Relaxed structures from a DFT study of interstitial N at the (131) twin boundary in C54 TiSi2

They can include metastable forms and reference structures, such as a clean host or a free molecule. Learned potentials proposed many of the starting structures, and made any amorphous part.

A periodic cell (NSi96Ti48), relaxed in r2SCAN with the first 24 atoms held:
145
Lattice="6.2638 7.4844 0 -3.5063 7.4844 0 0 0 27.4326" pbc="T T T"
Ti 1.402 2.964 0.413
Si 0.336 5.353 0.404
Si -0.906 8.06 0.448
Si 3.979 8.061 0.448
Ti 2.78 10.448 0.413
Si 1.715 12.837 0.404
Si 0.205 0.773 0.925
Si 1.583 8.257 0.925
Ti -2.142 5.871 0.962
Ti 2.743 5.87 0.962
Si -1.057 3.393 1.124
Si 0.322 10.877 1.124
Si 1.327 4.375 25.55
Ti 0.109 6.912 25.626
Ti 4.994 6.912 25.626
Si 2.706 11.86 25.55
Si -0.995 9.371 25.68
Si 3.89 9.371 25.68
Si -2.344 6.435 25.895
Si 2.541 6.435 25.895
Si 0.037 1.687 26.008
Si 1.417 9.171 26.008
Ti -1.098 4.062 26.09
Ti 0.281 11.545 26.09
Ti 0.244 6.973 2.619
Ti 5.129 6.973 2.618
Si 1.445 4.502 2.726
Si -0.93 9.431 2.662
Si 3.956 9.432 2.662
Si 2.824 11.987 2.727
Ti 0.143 2.377 3.227
Si -1.004 4.832 3.223
Si 3.881 4.832 3.223
Ti 1.521 9.861 3.225
Si -2.205 7.37 3.288
Si 2.681 7.368 3.286
Ti 2.589 3.52 4.978
Si 1.413 5.996 4.953
Si 0.261 8.523 5
Si 5.146 8.521 4.996
Ti 3.97 11.002 4.976
Si 2.793 13.479 4.954
Ti -1.03 6.388 5.523
Ti 3.854 6.387 5.523
Si -2.185 8.858 5.495
Si 2.699 8.856 5.488
Si 0.148 3.907 5.557
Si 1.527 11.389 5.553
Si -1.128 2.503 7.192
Ti -3.456 7.516 7.25
Ti 1.425 7.519 7.244
Si 0.246 9.99 7.197
Si -2.297 5.045 7.279
Si 2.589 5.048 7.282
Ti 1.31 2.909 7.816
Si 0.143 5.395 7.78
Si 3.869 7.903 7.834
Ti 2.687 10.384 7.8
Si 1.522 12.872 7.779
Si -1.018 7.914 7.853
Si 0.023 1.556 9.547
Ti -1.124 4.039 9.501
Si -2.28 6.506 9.485
Si 2.597 6.527 9.512
Si 1.386 9.034 9.527
Ti 0.247 11.521 9.507
Si 3.8 9.404 9.979
Si 1.325 4.444 10.093
Ti 5.036 6.897 10.144
Si -1.041 9.402 10.052
Si 2.692 11.892 10.08
Ti 0.153 6.9 10.157
Si 0.048 3.202 11.755
Ti -2.251 8.038 11.845
Si 1.419 10.59 11.82
Si 3.739 5.593 11.944
Ti 2.658 8.07 11.867
Si -1.13 5.625 12.006
Si 5.089 8.655 12.071
Si 0.205 8.536 12.223
Si 2.706 13.195 12.201
Si 1.344 5.817 12.308
Ti 2.467 3.426 12.392
Ti 3.858 10.9 12.363
N -0.045 0.828 13.441
Ti 0 4.5 14.139
Si 2.408 9.607 14.113
Ti 1.378 12.058 14.115
Si 1.065 2.101 14.167
Si -1.165 6.9 14.211
Si 3.597 6.892 14.188
Si 2.628 14.238 14.564
Si 1.193 6.687 14.704
Ti 0.018 9.101 14.735
Ti 4.853 9.097 14.729
Si 3.812 11.584 14.85
Si 2.48 4.118 14.869
Si -1.178 5.512 16.414
Si 3.708 5.543 16.407
Ti -2.338 7.974 16.418
Ti 2.517 8.001 16.382
Si -0.048 2.955 16.461
Si 1.327 10.479 16.461
Ti 1.254 5.093 16.977
Si 0.098 7.585 17.041
Si 4.985 7.589 17.004
Si -1.098 10.138 16.961
Si 3.777 10.148 16.973
Ti 2.638 12.591 16.984
Si -0.031 1.489 18.69
Ti -1.201 3.966 18.729
Si 2.509 6.451 18.742
Si 1.353 8.981 18.7
Ti 0.175 11.458 18.721
Si -2.374 6.443 18.754
Si 0.072 6.107 19.25
Si 4.955 6.112 19.242
Si 1.241 3.574 19.305
Ti -1.09 8.582 19.264
Ti 3.794 8.587 19.27
Si 2.618 11.067 19.305
Si 2.513 4.987 20.942
Si 3.891 12.469 20.949
Ti 1.336 7.458 20.999
Ti 6.219 7.457 20.997
Si 0.173 9.93 21.025
Si 5.056 9.93 21.029
Si 1.239 2.101 21.526
Si 2.618 9.586 21.53
Ti 0.073 4.586 21.559
Si -1.106 7.065 21.594
Si 3.779 7.064 21.591
Ti 1.451 12.073 21.559
Ti 2.508 3.455 23.252
Si 1.356 5.944 23.285
Si 0.16 8.461 23.255
Si 5.045 8.46 23.257
Ti 3.886 10.941 23.253
Si 2.734 13.429 23.288
Si 0.061 3.07 23.84
Si -1.077 5.586 23.778
Si 3.808 5.585 23.779
Si 1.44 10.554 23.841
Ti -2.276 8.083 23.872
Ti 2.608 8.083 23.872

A periodic cell (NSi96Ti48), relaxed in r2SCAN with the first 24 atoms held:
145
Lattice="6.2638 7.4844 0 -3.5063 7.4844 0 0 0 27.4326" pbc="T T T"
Ti 1.402 2.964 0.413
Si 0.336 5.353 0.404
Si -0.906 8.06 0.448
Si 3.979 8.061 0.448
Ti 2.78 10.448 0.413
Si 1.715 12.837 0.404
Si 0.205 0.773 0.925
Si 1.583 8.257 0.925
Ti -2.142 5.871 0.962
Ti 2.743 5.87 0.962
Si -1.057 3.393 1.124
Si 0.322 10.877 1.124
Si 1.327 4.375 25.55
Ti 0.109 6.912 25.626
Ti 4.994 6.912 25.626
Si 2.706 11.86 25.55
Si -0.995 9.371 25.68
Si 3.89 9.371 25.68
Si -2.344 6.435 25.895
Si 2.541 6.435 25.895
Si 0.037 1.687 26.008
Si 1.417 9.171 26.008
Ti -1.098 4.062 26.09
Ti 0.281 11.545 26.09
Ti 0.243 6.971 2.618
Ti 5.127 6.969 2.614
Si 1.445 4.5 2.726
Si -0.93 9.43 2.659
Si 3.954 9.428 2.658
Si 2.822 11.983 2.721
Ti 0.141 2.374 3.222
Si -1.006 4.83 3.217
Si 3.88 4.829 3.223
Ti 1.521 9.857 3.223
Si -2.207 7.366 3.281
Si 2.68 7.365 3.285
Si 2.79 13.471 4.941
Ti 2.588 3.516 4.976
Si 1.413 5.993 4.953
Si 0.258 8.517 4.993
Si 5.141 8.516 4.987
Ti 3.965 10.995 4.966
Si 0.143 3.9 5.543
Ti -1.033 6.38 5.511
Ti 3.855 6.381 5.521
Si -2.189 8.852 5.483
Si 2.694 8.851 5.491
Si 1.526 11.384 5.551
Si -1.136 2.497 7.179
Ti -3.465 7.502 7.224
Si 0.249 9.984 7.189
Si -2.3 5.03 7.259
Si 2.585 5.048 7.28
Ti 1.421 7.513 7.25
Ti 1.308 2.905 7.794
Si 0.134 5.38 7.769
Si -1.03 7.906 7.825
Si 3.867 7.9 7.84
Ti 2.687 10.379 7.811
Si 1.518 12.863 7.774
Si -2.305 6.475 9.443
Si -0.01 1.544 9.485
Ti -1.137 4.021 9.498
Si 2.586 6.513 9.513
Si 1.408 9.033 9.533
Ti 0.245 11.521 9.502
Si -1.07 9.399 9.973
Si 3.833 9.373 10.047
Si 1.305 4.423 10.096
Ti 0.121 6.885 10.125
Ti 5.026 6.886 10.145
Si 2.689 11.895 10.098
Ti -2.305 8.003 11.714
Si 0.022 3.08 11.757
Si 1.406 10.618 11.828
Si -1.141 5.55 11.927
Ti 2.624 8.055 11.89
Si 3.741 5.594 11.966
Si 0.195 8.602 12.008
Si 5.081 8.515 12.231
Si 1.327 5.798 12.288
Si 2.71 13.267 12.294
Ti 2.453 3.397 12.364
Ti 3.838 10.892 12.374
N -1.155 8.621 13.245
Ti -0.005 4.49 14.11
Si 2.421 9.578 14.128
Ti 1.362 12.001 14.137
Si 3.657 6.921 14.176
Si 1.042 2.072 14.256
Si -1.247 6.877 14.261
Si 1.198 6.686 14.672
Ti 4.9 9.101 14.738
Si 2.553 14.22 14.653
Ti 0.068 9.084 14.806
Si 3.818 11.562 14.843
Si 2.456 4.087 14.87
Si 3.698 5.539 16.401
Ti -2.369 7.985 16.413
Ti 2.52 7.994 16.378
Si -0.071 2.982 16.513
Si -1.183 5.501 16.455
Si 1.329 10.487 16.506
Ti 1.254 5.108 16.971
Si 4.957 7.602 17.048
Si -1.118 10.137 17.004
Si 3.766 10.142 16.965
Ti 2.628 12.612 16.961
Si 0.087 7.588 17.067
Si -0.033 1.496 18.717
Ti -1.205 3.969 18.724
Si 2.501 6.452 18.75
Si 1.346 8.988 18.711
Ti 0.173 11.46 18.739
Si -2.385 6.448 18.76
Si 4.947 6.118 19.246
Si 1.236 3.586 19.321
Si 0.064 6.111 19.255
Ti -1.093 8.585 19.286
Ti 3.788 8.589 19.28
Si 2.617 11.076 19.307
Si 2.509 4.993 20.953
Ti 1.332 7.46 21.003
Ti 6.217 7.459 21
Si 0.171 9.933 21.035
Si 5.054 9.934 21.033
Si 3.889 12.472 20.954
Si 1.236 2.103 21.536
Si 2.617 9.589 21.53
Ti 0.071 4.589 21.567
Si -1.109 7.065 21.6
Si 3.777 7.069 21.597
Ti 1.448 12.075 21.562
Ti 2.506 3.459 23.257
Si 1.355 5.946 23.291
Si 0.158 8.461 23.261
Si 5.044 8.461 23.26
Ti 3.885 10.942 23.257
Si 2.733 13.429 23.289
Si 0.06 3.071 23.843
Si -1.078 5.587 23.78
Si 3.807 5.587 23.78
Si 1.439 10.556 23.843
Ti -2.278 8.083 23.875
Ti 2.607 8.085 23.873

A periodic cell (NSi96Ti48), relaxed in r2SCAN with the first 24 atoms held:
145
Lattice="6.2638 7.4844 0 -3.5063 7.4844 0 0 0 27.4326" pbc="T T T"
Ti 1.402 2.964 0.413
Si 0.336 5.353 0.404
Si -0.906 8.06 0.448
Si 3.979 8.061 0.448
Ti 2.78 10.448 0.413
Si 1.715 12.837 0.404
Si 0.205 0.773 0.925
Si 1.583 8.257 0.925
Ti -2.142 5.871 0.962
Ti 2.743 5.87 0.962
Si -1.057 3.393 1.124
Si 0.322 10.877 1.124
Si 1.327 4.375 25.55
Ti 0.109 6.912 25.626
Ti 4.994 6.912 25.626
Si 2.706 11.86 25.55
Si -0.995 9.371 25.68
Si 3.89 9.371 25.68
Si -2.344 6.435 25.895
Si 2.541 6.435 25.895
Si 0.037 1.687 26.008
Si 1.417 9.171 26.008
Ti -1.098 4.062 26.09
Ti 0.281 11.545 26.09
Ti 0.267 6.979 2.622
Ti 5.15 6.977 2.617
Si 1.467 4.507 2.728
Si -0.909 9.436 2.663
Si 3.977 9.433 2.66
Si 2.844 11.989 2.723
Ti 0.166 2.385 3.211
Si -0.978 4.842 3.207
Si 3.905 4.839 3.213
Ti 1.545 9.866 3.209
Si -2.181 7.376 3.272
Si 2.705 7.374 3.275
Si 1.463 6.01 4.949
Si 2.84 13.49 4.938
Ti 2.636 3.531 4.973
Si 0.308 8.537 4.991
Si 5.191 8.533 4.984
Ti 4.015 11.015 4.962
Si 0.194 3.92 5.528
Ti -0.98 6.404 5.498
Ti 3.905 6.402 5.51
Si -2.137 8.873 5.471
Si 2.748 8.878 5.477
Si 1.576 11.403 5.53
Si -1.058 2.527 7.178
Ti -3.398 7.536 7.213
Ti 1.493 7.543 7.23
Si 0.329 10.022 7.195
Si -2.226 5.062 7.25
Si 2.654 5.075 7.267
Si 1.593 12.879 7.727
Ti 1.388 2.937 7.778
Si 0.214 5.421 7.763
Si -0.953 7.946 7.804
Si 3.931 7.942 7.805
Ti 2.769 10.413 7.795
Si -2.197 6.508 9.384
Si 0.132 1.598 9.485
Ti -1.058 4.046 9.466
Si 2.647 6.558 9.489
Si 1.519 9.068 9.536
Ti 0.342 11.586 9.502
Si -0.909 9.456 9.979
Si 1.394 4.458 10.092
Ti 5.111 6.906 10.088
Si 3.971 9.401 10.068
Si 2.783 11.906 10.072
Ti 0.208 6.942 10.151
Si 0.094 3.049 11.684
Ti -2.06 8.12 11.741
Si -1.033 5.494 11.836
Ti 2.752 8.047 11.833
Si 1.469 10.672 11.773
N 2.496 14.59 11.879
Si 3.729 5.53 11.984
Si 0.382 8.581 12.259
Ti 2.481 3.382 12.386
Si 1.363 5.8 12.358
Ti 3.898 10.881 12.375
Si 5.26 8.573 12.476
Si 3.018 13.224 12.796
Si 0.889 1.962 14.045
Ti -0.08 4.456 14.113
Si 3.562 6.856 14.147
Si 2.301 9.492 14.05
Si -1.407 6.922 14.185
Ti 1.294 11.935 14.163
Si 1.064 6.652 14.703
Ti 4.762 9.033 14.836
Ti -0.109 9.054 14.754
Si 2.348 4.005 14.869
Si 3.746 11.443 14.896
Si 2.379 14.115 14.947
Si -1.283 5.51 16.36
Si 3.611 5.481 16.403
Ti 2.423 7.947 16.377
Ti -2.452 7.971 16.443
Si -0.136 2.952 16.477
Si 1.238 10.419 16.475
Ti 1.157 5.083 16.967
Si -1.192 10.113 16.981
Si 3.683 10.085 17.016
Ti 2.543 12.541 17.017
Si -0.003 7.56 17.059
Si 4.864 7.563 17.124
Si -0.099 1.481 18.726
Ti -1.275 3.947 18.735
Si 1.285 8.953 18.71
Ti 0.108 11.421 18.735
Si -2.444 6.422 18.762
Si 2.436 6.415 18.752
Si 1.17 3.569 19.312
Si 0.004 6.09 19.253
Si 4.886 6.078 19.275
Ti -1.157 8.567 19.288
Ti 3.723 8.556 19.309
Si 2.55 11.04 19.329
Si 2.465 4.969 20.951
Ti 1.29 7.439 21.002
Ti 6.174 7.442 21.006
Si 0.125 9.911 21.034
Si 5.01 9.915 21.041
Si 3.841 12.454 20.956
Si 1.197 2.09 21.541
Si 2.573 9.569 21.549
Ti 0.026 4.574 21.57
Si 3.734 7.045 21.613
Si -1.149 7.051 21.604
Ti 1.404 12.052 21.579
Ti 2.485 3.448 23.257
Si 1.33 5.934 23.289
Si 0.136 8.45 23.26
Si 5.021 8.452 23.262
Ti 3.862 10.933 23.26
Si 2.71 13.419 23.291
Si 0.04 3.064 23.848
Si -1.098 5.582 23.784
Si 3.787 5.579 23.788
Ti -2.299 8.078 23.879
Ti 2.586 8.076 23.88
Si 1.417 10.546 23.851

A periodic cell (NSi96Ti48), relaxed in r2SCAN with the first 24 atoms held:
145
Lattice="6.2638 7.4844 0 -3.5063 7.4844 0 0 0 27.4326" pbc="T T T"
Ti 1.402 2.964 0.413
Si 0.336 5.353 0.404
Si -0.906 8.06 0.448
Si 3.979 8.061 0.448
Ti 2.78 10.448 0.413
Si 1.715 12.837 0.404
Si 0.205 0.773 0.925
Si 1.583 8.257 0.925
Ti -2.142 5.871 0.962
Ti 2.743 5.87 0.962
Si -1.057 3.393 1.124
Si 0.322 10.877 1.124
Si 1.327 4.375 25.55
Ti 0.109 6.912 25.626
Ti 4.994 6.912 25.626
Si 2.706 11.86 25.55
Si -0.995 9.371 25.68
Si 3.89 9.371 25.68
Si -2.344 6.435 25.895
Si 2.541 6.435 25.895
Si 0.037 1.687 26.008
Si 1.417 9.171 26.008
Ti -1.098 4.062 26.09
Ti 0.281 11.545 26.09
Ti 0.263 6.979 2.622
Ti 5.148 6.982 2.624
Si 1.464 4.507 2.729
Si -0.911 9.437 2.663
Si 3.972 9.437 2.662
Si 2.839 11.993 2.727
Ti 0.162 2.385 3.216
Si -0.984 4.841 3.211
Si 3.903 4.843 3.214
Ti 1.541 9.87 3.22
Si -2.183 7.379 3.275
Si 2.703 7.378 3.276
Si 2.835 13.495 4.941
Ti 2.632 3.534 4.974
Si 1.458 6.011 4.952
Si 0.302 8.532 4.994
Si 5.185 8.539 4.99
Ti 4.01 11.015 4.973
Si 0.193 3.922 5.539
Ti -0.987 6.403 5.506
Ti 3.903 6.406 5.522
Si -2.142 8.878 5.473
Si 2.742 8.876 5.481
Si 1.57 11.41 5.543
Si -1.064 2.55 7.203
Ti -3.404 7.546 7.222
Ti 1.494 7.545 7.241
Si 0.314 10.013 7.187
Si -2.223 5.072 7.263
Si 2.64 5.064 7.269
Si 0.209 5.403 7.739
Ti 1.374 2.927 7.801
Si -0.959 7.932 7.82
Si 3.933 7.951 7.835
Ti 2.759 10.419 7.784
Si 1.574 12.89 7.764
Si -2.415 6.452 9.352
Si 0.106 1.57 9.524
Si 2.712 6.519 9.466
Si 1.526 9.111 9.507
Ti 0.281 11.534 9.484
Ti -1.096 4.145 9.552
Si -0.951 9.424 10.03
Si 3.948 9.435 10.044
Si 1.392 4.448 10.124
Ti 0.332 6.986 10.101
Si 2.672 11.874 10.133
Ti 5.064 6.919 10.2
N -1.294 6.171 10.679
Ti -2.111 7.965 11.725
Si 0.051 3.13 11.754
Ti 2.767 8.046 11.804
Si 1.399 10.597 11.794
Si 3.733 5.543 11.951
Si -1.272 5.471 12.256
Si 0.325 8.537 12.308
Si 5.242 8.539 12.31
Ti 2.461 3.375 12.414
Si 1.374 5.816 12.384
Ti 3.808 10.813 12.428
Si 2.624 13.233 12.383
Si 0.902 1.93 14.02
Ti -0.046 4.458 14.14
Si 2.288 9.462 14.074
Ti 1.284 11.937 14.148
Si -1.34 6.926 14.185
Si 3.528 6.878 14.163
Si 1.071 6.65 14.766
Ti 4.771 9.039 14.774
Ti -0.097 9.055 14.781
Si 2.424 14.12 14.766
Si 2.364 3.996 14.889
Si 3.745 11.485 14.885
Si -1.264 5.484 16.402
Si 3.615 5.493 16.388
Ti -2.45 7.951 16.378
Ti 2.436 7.955 16.392
Si -0.132 2.93 16.472
Si 1.248 10.427 16.48
Ti 1.168 5.067 16.988
Si -1.193 10.098 16.986
Si 3.692 10.097 16.985
Ti 2.549 12.556 16.982
Si 0.001 7.555 17.07
Si 4.885 7.554 17.063
Si -0.088 1.468 18.705
Ti -1.264 3.939 18.726
Si -2.44 6.42 18.748
Si 1.29 8.953 18.712
Ti 0.112 11.422 18.73
Si 2.445 6.418 18.75
Si 1.177 3.559 19.315
Si 0.01 6.086 19.256
Si 4.895 6.086 19.253
Ti -1.15 8.56 19.288
Ti 3.734 8.56 19.285
Si 2.556 11.046 19.314
Si 2.47 4.968 20.948
Si 3.849 12.453 20.947
Ti 1.295 7.438 21.001
Ti 6.18 7.438 20.998
Si 0.131 9.912 21.031
Si 5.016 9.912 21.028
Si 1.201 2.086 21.54
Si 2.581 9.57 21.538
Ti 0.032 4.57 21.57
Si -1.145 7.047 21.603
Si 3.741 7.048 21.602
Ti 1.411 12.055 21.569
Ti 2.487 3.447 23.255
Si 1.335 5.934 23.287
Si 0.14 8.45 23.258
Si 5.025 8.45 23.258
Ti 3.866 10.932 23.254
Si 2.714 13.418 23.286
Si 0.042 3.063 23.847
Si -1.095 5.579 23.784
Si 3.791 5.58 23.783
Si 1.421 10.547 23.847
Ti -2.295 8.076 23.877
Ti 2.59 8.077 23.877

A periodic cell (NSi96Ti48), relaxed in r2SCAN with the first 24 atoms held:
145
Lattice="6.2638 7.4844 0 -3.5063 7.4844 0 0 0 27.4326" pbc="T T T"
Ti 1.402 2.964 0.413
Si 0.336 5.353 0.404
Si -0.906 8.06 0.448
Si 3.979 8.061 0.448
Ti 2.78 10.448 0.413
Si 1.715 12.837 0.404
Si 0.205 0.773 0.925
Si 1.583 8.257 0.925
Ti -2.142 5.871 0.962
Ti 2.743 5.87 0.962
Si -1.057 3.393 1.124
Si 0.322 10.877 1.124
Si 1.327 4.375 25.55
Ti 0.109 6.912 25.626
Ti 4.994 6.912 25.626
Si 2.706 11.86 25.55
Si -0.995 9.371 25.68
Si 3.89 9.371 25.68
Si -2.344 6.435 25.895
Si 2.541 6.435 25.895
Si 0.037 1.687 26.008
Si 1.417 9.171 26.008
Ti -1.098 4.062 26.09
Ti 0.281 11.545 26.09
Ti 0.255 6.968 2.613
Ti 5.142 6.969 2.614
Si 1.457 4.497 2.721
Si -0.918 9.427 2.657
Si 3.968 9.428 2.658
Si 2.837 11.98 2.722
Ti 0.156 2.373 3.215
Si -0.989 4.83 3.217
Si 3.896 4.829 3.211
Ti 1.535 9.856 3.211
Si -2.191 7.365 3.278
Si 2.693 7.364 3.272
Si 1.437 5.987 4.936
Si 2.821 13.471 4.939
Ti 2.614 3.512 4.964
Si 0.286 8.514 4.981
Si 5.173 8.513 4.984
Ti 3.995 10.995 4.967
Si 0.176 3.899 5.541
Ti -1.003 6.383 5.51
Ti 3.881 6.378 5.495
Si 2.726 8.849 5.468
Si -2.159 8.856 5.479
Si 1.552 11.381 5.529
Si -1.082 2.493 7.181
Si 2.623 5.037 7.248
Ti -3.419 7.505 7.22
Ti 1.46 7.507 7.216
Si 0.286 9.978 7.176
Si -2.259 5.037 7.26
Si 1.555 12.865 7.739
Ti 1.356 2.9 7.798
Si 0.182 5.385 7.765
Si -0.978 7.903 7.821
Si 3.901 7.889 7.798
Ti 2.732 10.378 7.771
Si 0.09 1.533 9.508
Ti -1.084 4.026 9.478
Si -2.24 6.518 9.474
Si 2.631 6.496 9.451
Si 1.454 9.034 9.493
Ti 0.278 11.511 9.461
Si -0.985 9.392 10.044
Si 3.912 9.376 9.96
Si 2.725 11.899 10.009
Si 1.361 4.431 10.095
Ti 5.067 6.89 10.108
Ti 0.202 6.914 10.151
Si 0.106 3.058 11.723
Ti 2.733 8.024 11.712
Si 1.44 10.616 11.711
Ti -2.159 8.006 11.838
Si -1.09 5.559 11.866
Si 3.759 5.583 11.909
Si 5.162 8.512 12.204
Si 2.725 13.243 12.174
Si 1.362 5.818 12.312
Si 0.328 8.555 12.295
Ti 3.891 10.845 12.297
Ti 2.501 3.408 12.386
Si 2.167 9.312 13.905
Si 0.968 2.033 14.086
Ti -0.089 4.443 14.111
Si -1.278 6.882 14.091
Si 3.547 6.934 14.1
Ti 1.303 12.016 14.084
N 4.308 10.981 14.21
Si 2.526 14.468 14.313
Si 1.096 6.642 14.756
Ti -0.133 9.046 14.801
Ti 4.789 9.182 14.756
Si 2.397 4.031 14.868
Si 3.711 12.421 14.891
Si 3.651 5.548 16.341
Ti 2.471 8.012 16.344
Ti -2.424 7.988 16.371
Si 1.293 10.487 16.414
Si -0.092 2.947 16.546
Si -1.225 5.544 16.691
Ti 1.214 5.098 16.98
Si -1.168 10.133 16.987
Si 3.693 10.13 17.046
Si 0.037 7.608 17.055
Si 4.915 7.58 17.057
Ti 2.543 12.609 17.075
Si -0.063 1.498 18.708
Si 2.465 6.461 18.741
Si 1.317 8.997 18.698
Ti 0.133 11.462 18.718
Ti -1.251 3.959 18.774
Si -2.422 6.465 18.81
Si 1.204 3.585 19.324
Si 0.036 6.119 19.27
Si 4.898 6.131 19.262
Ti -1.118 8.593 19.294
Ti 3.755 8.593 19.284
Si 2.565 11.068 19.343
Si 2.485 4.998 20.953
Ti 1.308 7.465 21.006
Ti 6.193 7.463 21.02
Si 0.148 9.939 21.036
Si 5.031 9.93 21.047
Si 3.858 12.477 20.971
Si 1.218 2.107 21.542
Si 2.593 9.593 21.546
Ti 0.046 4.592 21.574
Si -1.128 7.074 21.615
Si 3.75 7.078 21.602
Ti 1.42 12.079 21.576
Ti 2.495 3.464 23.257
Si 1.339 5.947 23.291
Si 0.146 8.466 23.263
Si 5.03 8.46 23.27
Ti 3.873 10.943 23.264
Si 2.717 13.428 23.301
Si 0.05 3.071 23.846
Si -1.09 5.59 23.784
Si 3.793 5.592 23.786
Si 1.427 10.556 23.849
Ti -2.29 8.085 23.877
Ti 2.593 8.085 23.881

A periodic cell (NSi96Ti48), relaxed in r2SCAN with the first 24 atoms held:
145
Lattice="6.2638 7.4844 0 -3.5063 7.4844 0 0 0 27.4326" pbc="T T T"
Ti 1.402 2.964 0.413
Si 0.336 5.353 0.404
Si -0.906 8.06 0.448
Si 3.979 8.061 0.448
Ti 2.78 10.448 0.413
Si 1.715 12.837 0.404
Si 0.205 0.773 0.925
Si 1.583 8.257 0.925
Ti -2.142 5.871 0.962
Ti 2.743 5.87 0.962
Si -1.057 3.393 1.124
Si 0.322 10.877 1.124
Si 1.327 4.375 25.55
Ti 0.109 6.912 25.626
Ti 4.994 6.912 25.626
Si 2.706 11.86 25.55
Si -0.995 9.371 25.68
Si 3.89 9.371 25.68
Si -2.344 6.435 25.895
Si 2.541 6.435 25.895
Si 0.037 1.687 26.008
Si 1.417 9.171 26.008
Ti -1.098 4.062 26.09
Ti 0.281 11.545 26.09
Ti 0.255 6.966 2.616
Ti 5.141 6.968 2.619
Si 1.456 4.494 2.724
Si -0.919 9.424 2.66
Si 3.966 9.425 2.663
Si 2.835 11.979 2.727
Ti 0.155 2.368 3.222
Si -0.991 4.826 3.222
Si 3.894 4.828 3.221
Ti 1.533 9.854 3.221
Si -2.191 7.359 3.284
Si 2.693 7.361 3.283
Si 1.438 5.981 4.949
Ti 2.614 3.504 4.973
Si 0.287 8.504 4.991
Si 5.17 8.511 5
Ti 3.993 10.993 4.98
Si 2.817 13.471 4.955
Ti -1.004 6.371 5.522
Ti 3.879 6.376 5.517
Si -2.159 8.841 5.487
Si 2.724 8.847 5.489
Si 1.551 11.378 5.548
Si 0.174 3.892 5.552
Si -1.094 2.488 7.205
Ti -3.421 7.505 7.248
Ti 1.464 7.495 7.237
Si 0.289 9.962 7.184
Si -2.258 5.031 7.285
Si 2.625 5.022 7.264
Ti 1.351 2.878 7.792
Si 0.181 5.371 7.775
Si -0.977 7.884 7.84
Si 3.899 7.89 7.847
Ti 2.726 10.374 7.805
Si 1.558 12.865 7.772
Si 0.075 1.548 9.539
Ti -1.086 4.027 9.513
Si -2.248 6.499 9.512
Si 2.634 6.471 9.501
Si 1.452 9.006 9.515
Ti 0.298 11.483 9.462
Si -0.995 9.365 10.031
Si 3.9 9.384 10.049
Si 1.368 4.365 10.05
Ti 5.072 6.895 10.136
Si 2.735 11.88 10.101
Ti 0.196 6.88 10.163
Si 0.051 3.062 11.791
Si 3.881 5.407 11.774
Ti -2.215 8.034 11.836
Ti 2.65 8.012 11.829
Si 1.463 10.564 11.79
Si -1.088 5.595 11.989
Si 1.416 5.659 12.238
Si 0.221 8.592 12.219
Si 5.11 8.496 12.261
Si 2.765 13.283 12.297
Ti 2.482 3.386 12.352
Ti 3.868 10.88 12.39
N 2.094 6.81 13.43
Si 0.968 2.055 14.076
Ti -0.087 4.466 14.146
Si -1.265 6.922 14.127
Si 2.34 9.573 14.105
Ti 1.354 12.001 14.113
Si 3.692 6.852 14.183
Si 2.591 14.16 14.682
Si 2.386 4.048 14.825
Si 1.004 6.763 14.829
Ti -0.076 9.134 14.752
Ti 4.831 9.081 14.757
Si 3.771 11.543 14.865
Si 3.646 5.567 16.344
Si -1.246 5.532 16.398
Ti -2.407 8.006 16.373
Ti 2.487 8.04 16.433
Si -0.096 2.985 16.468
Si 1.28 10.497 16.466
Ti 1.206 5.138 16.935
Si -1.158 10.159 16.96
Si 3.73 10.164 16.984
Ti 2.574 12.617 16.974
Si 0.03 7.638 17.091
Si 4.937 7.603 17.058
Si -0.067 1.515 18.708
Ti -1.242 3.985 18.728
Si 2.469 6.467 18.733
Si 1.314 9.014 18.72
Ti 0.134 11.475 18.717
Si -2.419 6.462 18.755
Si 0.03 6.128 19.243
Si 4.913 6.13 19.249
Si 1.204 3.605 19.3
Ti -1.131 8.603 19.28
Ti 3.755 8.606 19.274
Si 2.578 11.095 19.309
Si 2.485 4.999 20.944
Ti 1.308 7.469 20.993
Ti 6.194 7.469 21
Si 0.144 9.943 21.033
Si 5.028 9.943 21.029
Si 3.862 12.483 20.951
Si 1.213 2.116 21.528
Si 2.592 9.6 21.532
Ti 0.046 4.6 21.56
Si -1.131 7.077 21.595
Si 3.752 7.076 21.595
Ti 1.423 12.083 21.562
Ti 2.493 3.466 23.252
Si 1.341 5.951 23.285
Si 0.146 8.468 23.255
Si 5.03 8.468 23.256
Ti 3.873 10.948 23.255
Si 2.72 13.435 23.287
Si 0.049 3.076 23.842
Si -1.09 5.593 23.779
Si 3.795 5.595 23.778
Si 1.426 10.561 23.843
Ti -2.289 8.09 23.872
Ti 2.595 8.089 23.873
